Relaxed structures: GdCuO2

Films of GdCuO2 with (11-20) faces were cut to different thicknesses. Each has the bulk's composition, and bare surfaces. Indices refer to the conventional cell of the ordered crystal (R-3m). The in-plane lattice was held at the bulk's, and all atoms relaxed.

GdCuO2 (R-3m), spin-polarized, relaxed in PBEsol:
{"group": "R-3m", "cell": {"a": 3.59, "c": 16.875}, "sites": [["Cu", "3b", 0, 0, 0.5], ["Gd", "3a", 0, 0, 0], ["O", "6c", 0, 0, 0.3936]]}

GdCuO2 (R-3m), spin-polarized, relaxed in r2SCAN:
{"group": "R-3m", "cell": {"a": 3.612, "c": 16.998}, "sites": [["Cu", "3b", 0, 0, 0.5], ["Gd", "3a", 0, 0, 0], ["O", "6c", 0, 0, 0.3939]]}

The (11-20) surface of GdCuO2 (R-3m), 3.6 Å film, spin-polarized, relaxed in PBEsol:
8
Lattice="5.9948 -0.0001 0 -2.1498 5.8345 0 0 0 14.795" pbc="T T F"
Cu 2.997 0 6.539
O 4.587 0.792 6.486
O -0.742 5.043 6.486
Gd -1.075 2.917 6.917
Gd 0 0 7.878
O 0.333 2.126 8.309
Cu 1.922 2.917 8.256
O 3.512 3.709 8.309

The (11-20) surface of GdCuO2 (R-3m), 3.6 Å film, spin-polarized, relaxed in r2SCAN:
8
Lattice="6.0377 0.0022 0 -2.163 5.8704 0 0 0 14.795" pbc="T T F"
Cu 3.019 0.001 6.52
O 4.614 0.8 6.485
O -0.739 5.073 6.485
Gd -1.082 2.935 6.92
Gd 0 0 7.875
O 0.342 2.138 8.31
Cu 1.937 2.936 8.275
O 3.532 3.735 8.31

The (11-20) surface of GdCuO2 (R-3m), 5.4 Å film, spin-polarized, relaxed in PBEsol:
12
Lattice="5.9948 -0.0001 0 -2.1498 5.8345 0 0 0 16.59" pbc="T T F"
O 4.6 0.781 6.641
Gd -1.075 2.917 6.613
O -0.755 5.053 6.641
Cu 2.997 0 6.753
Gd 0 0 8.295
O 0.229 2.363 8.295
Cu 1.922 2.917 8.295
O 3.616 3.471 8.295
Cu 2.997 0 9.837
O 4.6 0.781 9.949
O -0.755 5.053 9.949
Gd -1.075 2.917 9.977

The (11-20) surface of GdCuO2 (R-3m), 5.4 Å film, spin-polarized, relaxed in r2SCAN:
12
Lattice="6.0377 0.0022 0 -2.163 5.8704 0 0 0 16.59" pbc="T T F"
O 4.629 0.788 6.633
Gd -1.082 2.935 6.604
O -0.754 5.085 6.633
Cu 3.019 0.001 6.699
Gd 0 0 8.295
O 0.235 2.381 8.295
Cu 1.937 2.936 8.295
O 3.639 3.492 8.295
Cu 3.019 0.001 9.891
O 4.629 0.788 9.957
Gd -1.082 2.935 9.986
O -0.754 5.085 9.957

The (11-20) surface of GdCuO2 (R-3m), 7.2 Å film, spin-polarized, relaxed in PBEsol:
16
Lattice="5.9948 -0.0001 0 -2.1498 5.8345 0 0 0 18.385" pbc="T T F"
O 4.597 0.77 6.597
O -0.752 5.064 6.597
Cu 2.997 0 6.7
Gd -1.075 2.917 6.723
Gd 0 0 8.133
O 0.236 2.313 8.327
O 3.609 3.522 8.327
Cu 1.922 2.917 8.4
Cu 2.997 0 9.985
O 4.684 0.605 10.058
O -0.839 5.23 10.058
Gd -1.075 2.917 10.252
Gd 0 0 11.662
Cu 1.922 2.917 11.685
O 0.323 2.147 11.788
O 3.522 3.687 11.788

The (11-20) surface of GdCuO2 (R-3m), 7.2 Å film, spin-polarized, relaxed in r2SCAN:
16
Lattice="6.0377 0.0022 0 -2.163 5.8704 0 0 0 18.385" pbc="T T F"
Cu 3.019 0.001 6.647
O 4.625 0.776 6.584
O -0.751 5.096 6.584
Gd -1.082 2.935 6.709
Gd 0 0 8.122
O 0.243 2.329 8.32
O 3.632 3.543 8.32
Cu 1.937 2.936 8.365
Cu 3.019 0.001 10.02
O 4.713 0.608 10.065
O -0.839 5.265 10.065
Gd -1.082 2.935 10.263
Gd 0 0 11.676
Cu 1.937 2.936 11.738
O 0.331 2.161 11.801
O 3.544 3.711 11.801
